Relaxed structures: Pnma SrSnO3(001) on F-43m InP(110)

1 cell of SrSnO3(001) on 2 of InP(110), with [100] along [001]; the film is strained by +3.0% and +2.9% in the plane and −2.2% along its normal. The learned potential PET-MAD placed the film on the substrate, for up to three pairs of terminations. DFT then relaxed up to 6 Å on each side of the interface, with the rest of the substrate held and the rest of the film rigid, and the same atoms of each slab alone.

The interface (22 In, 42 O, 22 P, 14 Sn and 14 Sr atoms), relaxed in r2SCAN+rVV10:
114
Lattice="0 5.886 0 -8.3241 0 0 0 0 56" pbc="T T F"
P -6.245 4.235 7.203
P -2.083 4.235 7.203
In -4.165 5.468 7.864
In -0.003 5.468 7.864
In -6.24 2.93 9.424
In -2.079 2.93 9.424
P -8.322 1.466 9.524
P -4.16 1.466 9.524
P -6.242 4.383 11.557
P -2.08 4.383 11.557
In -8.322 5.865 11.617
In -4.16 5.865 11.617
P -4.162 1.472 13.664
P 0 1.472 13.664
In -6.243 2.943 13.664
In -2.081 2.943 13.664
In -4.162 0 15.745
In 0 0 15.745
P -6.243 4.415 15.745
P -2.081 4.415 15.745
P -4.162 1.472 17.825
P 0 1.472 17.825
In -6.243 2.943 17.825
In -2.081 2.943 17.825
In -4.162 0 19.906
In 0 0 19.906
P -6.243 4.415 19.906
P -2.081 4.415 19.906
P -4.162 1.472 21.988
P 0 1.472 21.988
In -6.243 2.943 21.988
In -2.081 2.943 21.988
In -0.02 5.844 24.022
In -4.156 0.02 24.087
P -6.233 4.423 24.055
P -2.106 4.396 24.098
P -0.018 1.496 26.036
In -6.254 2.936 26.123
P -4.162 1.478 26.202
In -2.084 2.958 26.223
In -0.207 0.019 28.041
P -6.326 4.454 28.164
In -4.085 5.773 28.186
P -2.097 4.212 28.441
O -6.324 3.514 29.467
O -0.957 1.286 29.561
O -3.823 0.532 30.231
Sn -6.442 0.159 30.894
Sn -1.938 0.175 30.916
Sr -4.247 2.97 30.859
Sr -0.016 3.115 30.866
O -0.066 5.539 31.568
O -2.544 4.413 32.01
O -5.783 4.532 32.156
O -6.04 1.629 32.384
O -2.285 1.562 32.392
O -0.015 3.075 33.385
Sr -4.17 0.098 33.594
Sn -6.235 3.223 33.675
Sn -2.099 3.209 33.654
Sr -0.002 0.499 33.86
O -4.151 3.192 34.04
O -1.839 4.906 34.821
O -6.523 4.886 34.868
O -6.535 1.935 35.277
O -1.802 1.937 35.281
O -4.169 0.349 36.121
Sr -0.005 3.396 36.404
Sn -2.088 0.25 36.462
Sn -6.25 0.251 36.462
Sr -4.17 2.99 36.52
O -0.007 0.156 36.802
O -5.965 4.455 37.646
O -2.376 4.45 37.643
O -5.967 1.512 38.073
O -2.371 1.507 38.075
O -0.008 3.107 38.917
Sr -4.17 0.048 39.199
Sr -0.003 0.453 39.315
Sn -6.25 3.195 39.257
Sn -2.088 3.193 39.258
O -4.168 3.286 39.597
O -6.53 4.88 40.44
O -1.803 4.883 40.437
O -6.535 1.935 40.867
O -1.802 1.937 40.871
O -4.169 0.349 41.711
Sr -0.005 3.396 41.995
Sn -2.088 0.25 42.052
Sn -6.25 0.251 42.053
Sr -4.17 2.99 42.111
O -0.007 0.156 42.392
O -5.965 4.455 43.236
O -2.376 4.45 43.233
O -5.967 1.512 43.663
O -2.371 1.507 43.665
O -0.028 3.281 44.497
Sr -4.155 0.046 44.786
Sn -6.257 3.203 44.844
Sr -0.003 0.343 44.884
Sn -2.087 3.177 44.862
O -4.171 3.214 45.197
O -1.95 4.968 45.829
O -6.808 1.841 46.182
O -6.31 4.727 46.359
O -1.815 1.96 46.648
O -4.167 0.487 47.363
Sn -2.063 0.092 47.556
Sn -6.283 0.543 47.6
Sr -4.154 3.136 47.745
O -8.291 0.031 47.829
Sr -8.267 3.317 47.838
O -2.253 4.383 48.658
O -6.186 2.092 48.809

The strained slab of Pnma SrSnO3(001) alone (42 O, 14 Sn and 14 Sr atoms), relaxed in r2SCAN+rVV10:
70
Lattice="0 5.886 0 -8.3241 0 0 0 0 33.6" pbc="T T F"
O -6.307 4.3 7.274
O -1.953 2.011 7.377
Sr -4.249 3.091 8.224
O -4.219 0.485 8.258
Sr -0.037 3.246 8.304
Sn -6.228 5.865 8.448
Sn -2.118 0.418 8.471
O -0.021 0.033 8.663
O -2.365 4.437 9.394
O -6.247 1.712 9.663
O -5.735 4.63 9.928
O -2.192 1.435 10.195
O -0.022 3.227 10.873
Sr -4.158 0.226 11.16
Sr -0.024 0.443 11.247
Sn -6.265 3.207 11.205
Sn -2.106 3.22 11.171
O -4.173 3.049 11.509
O -1.908 4.913 12.323
O -6.571 4.853 12.457
O -6.548 1.945 12.803
O -1.815 1.947 12.807
O -4.182 0.359 13.647
Sr -0.018 3.406 13.931
Sn -6.263 0.261 13.989
Sn -2.101 0.26 13.988
Sr -4.183 3 14.047
O -0.02 0.166 14.328
O -5.978 4.464 15.172
O -2.389 4.46 15.17
O -5.98 1.522 15.599
O -2.384 1.517 15.601
O -0.021 3.116 16.443
Sr -4.183 0.058 16.726
Sr -0.017 0.463 16.841
Sn -6.263 3.204 16.783
Sn -2.101 3.203 16.784
O -4.181 3.296 17.123
O -6.543 4.89 17.966
O -1.816 4.892 17.963
O -6.548 1.945 18.393
O -1.815 1.947 18.397
O -4.182 0.359 19.237
Sr -0.018 3.406 19.521
Sn -6.263 0.261 19.579
Sn -2.101 0.26 19.578
Sr -4.183 3 19.637
O -0.02 0.166 19.918
O -5.978 4.464 20.762
O -2.389 4.46 20.76
O -5.98 1.522 21.189
O -2.384 1.517 21.191
O -0.041 3.291 22.023
Sr -4.168 0.056 22.313
Sr -0.016 0.353 22.41
Sn -6.27 3.213 22.37
Sn -2.1 3.187 22.388
O -4.184 3.224 22.724
O -1.963 4.978 23.355
O -6.821 1.851 23.709
O -6.323 4.737 23.885
O -1.828 1.969 24.174
O -4.18 0.497 24.889
Sn -2.076 0.102 25.082
Sn -6.296 0.553 25.126
Sr -4.167 3.146 25.271
O -8.304 0.041 25.355
Sr -8.28 3.326 25.364
O -2.266 4.393 26.184
O -6.199 2.102 26.336

The interface (22 In, 42 O, 22 P, 14 Sn and 14 Sr atoms), relaxed in r2SCAN+rVV10:
114
Lattice="0 5.886 0 -8.3241 0 0 0 0 56" pbc="T T F"
P -6.245 4.235 7.179
P -2.083 4.235 7.179
In -4.165 5.468 7.84
In -0.003 5.468 7.84
In -6.24 2.93 9.399
In -2.079 2.93 9.399
P -8.322 1.466 9.499
P -4.16 1.466 9.499
P -6.242 4.383 11.533
P -2.08 4.383 11.533
In -8.322 5.865 11.593
In -4.16 5.865 11.593
P -4.162 1.472 13.639
P 0 1.472 13.639
In -6.243 2.943 13.639
In -2.081 2.943 13.639
In -4.162 0 15.72
In 0 0 15.72
P -6.243 4.415 15.72
P -2.081 4.415 15.72
P -4.162 1.472 17.801
P 0 1.472 17.801
In -6.243 2.943 17.801
In -2.081 2.943 17.801
In -4.162 0 19.882
In 0 0 19.882
P -6.243 4.415 19.882
P -2.081 4.415 19.882
P -4.162 1.472 21.963
P 0 1.472 21.963
In -6.243 2.943 21.963
In -2.081 2.943 21.963
In -8.32 5.877 24.028
In -4.164 5.876 24.028
P -6.242 4.401 24.068
P -2.08 4.409 24.054
P -4.16 1.502 26.083
P 0.001 1.502 26.084
In -6.242 2.971 26.204
In -2.079 2.983 26.183
In -8.311 5.759 27.99
In -4.168 5.759 27.99
P -2.078 4.308 28.346
P -6.24 4.297 28.381
O -8.255 1.014 29.855
O -4.202 1.014 29.855
Sr -2.064 2.273 30.77
Sr -6.226 2.345 30.888
Sn -8.304 5.493 31.255
Sn -4.145 5.494 31.254
O -2.063 5.562 31.32
O -6.225 5.537 31.532
O -4.033 3.597 31.947
O -0.094 3.597 31.948
O -4.013 0.858 32.834
O -0.112 0.857 32.836
O -6.225 2.585 33.561
Sn -8.293 2.656 33.81
Sn -4.158 2.656 33.809
Sr -2.063 5.474 33.871
Sr -6.225 5.869 34.011
O -2.063 2.779 34.107
O -8.081 4.367 34.992
O -4.369 4.365 34.994
O -8.021 1.431 35.468
O -4.43 1.428 35.465
O -2.063 5.728 36.308
Sr -6.223 2.889 36.592
Sn -8.306 5.629 36.649
Sn -4.144 5.63 36.65
Sr -2.064 2.483 36.708
O -6.225 5.536 36.989
O -3.859 3.948 37.833
O -0.27 3.943 37.831
O -3.862 1.005 38.26
O -0.265 1.001 38.262
O -6.226 2.6 39.104
Sn -8.306 2.687 39.445
Sn -4.144 2.688 39.444
Sr -2.064 5.427 39.387
Sr -6.222 5.832 39.502
O -2.062 2.779 39.784
O -8.021 4.376 40.624
O -4.425 4.373 40.627
O -8.021 1.431 41.058
O -4.43 1.428 41.055
O -2.063 5.728 41.898
Sr -6.223 2.889 42.182
Sn -8.306 5.629 42.239
Sn -4.144 5.63 42.24
Sr -2.064 2.483 42.298
O -6.225 5.536 42.579
O -3.859 3.948 43.423
O -0.27 3.943 43.421
O -3.862 1.005 43.85
O -0.265 1.001 43.852
O -6.225 2.56 44.733
Sr -2.064 5.418 44.918
Sn -8.313 2.693 45.051
Sn -4.136 2.694 45.051
Sr -6.225 5.876 45.064
O -2.063 2.818 45.387
O -8.091 4.495 46.008
O -4.363 4.493 46.01
O -8.1 1.562 46.816
O -4.35 1.561 46.814
O -2.062 0.095 47.551
Sn -8.299 5.582 47.696
Sn -4.147 5.582 47.696
Sr -2.061 2.747 47.934
O -6.224 5.728 47.913
Sr -6.224 2.992 47.997
O -4.024 3.983 48.808
O -0.096 3.982 48.808

The strained slab of Pnma SrSnO3(001) alone (42 O, 14 Sn and 14 Sr atoms), relaxed in r2SCAN+rVV10:
70
Lattice="0 5.886 0 -8.3241 0 0 0 0 32" pbc="T T F"
O -8.182 1.395 6.628
O -4.263 1.395 6.628
Sr -2.061 2.392 7.415
Sr -6.223 2.649 7.5
O -2.061 5.59 7.544
Sn -8.307 5.698 7.752
Sn -4.139 5.698 7.75
O -6.223 5.312 7.906
O -3.928 3.829 8.622
O -0.194 3.828 8.623
O -3.948 0.894 9.441
O -0.174 0.893 9.442
O -6.223 2.588 10.059
Sn -8.298 2.703 10.384
Sn -4.149 2.703 10.383
Sr -2.062 5.405 10.38
Sr -6.223 5.865 10.526
O -2.062 2.828 10.703
O -8.041 4.392 11.576
O -4.406 4.39 11.578
O -8.019 1.472 12.028
O -4.428 1.47 12.025
O -2.062 5.77 12.869
Sr -6.222 2.931 13.152
Sn -8.305 5.671 13.209
Sn -4.143 5.673 13.21
Sr -2.063 2.525 13.268
O -6.224 5.578 13.55
O -3.857 3.99 14.394
O -0.269 3.985 14.391
O -3.86 1.047 14.82
O -0.263 1.043 14.823
O -6.224 2.642 15.664
Sr -2.063 5.469 15.947
Sn -8.305 2.729 16.006
Sn -4.143 2.73 16.005
Sr -6.22 5.874 16.062
O -2.061 2.821 16.345
O -8.02 4.418 17.185
O -4.423 4.415 17.188
O -8.019 1.472 17.619
O -4.428 1.47 17.615
O -2.062 5.77 18.459
Sr -6.222 2.931 18.742
Sn -8.305 5.671 18.799
Sn -4.143 5.673 18.8
Sr -2.063 2.525 18.858
O -6.224 5.578 19.14
O -3.857 3.99 19.984
O -0.269 3.985 19.981
O -3.86 1.047 20.41
O -0.263 1.043 20.413
O -6.224 2.602 21.293
Sr -2.062 5.46 21.478
Sr -6.224 0.032 21.624
Sn -8.312 2.735 21.611
Sn -4.135 2.736 21.612
O -2.062 2.861 21.947
O -8.089 4.537 22.569
O -4.362 4.535 22.57
O -8.099 1.604 23.377
O -4.349 1.603 23.374
O -2.061 0.137 24.111
Sn -8.297 5.624 24.256
Sn -4.146 5.624 24.256
Sr -2.06 2.789 24.494
O -6.222 5.77 24.473
Sr -6.223 3.034 24.557
O -4.022 4.025 25.368
O -0.095 4.024 25.369
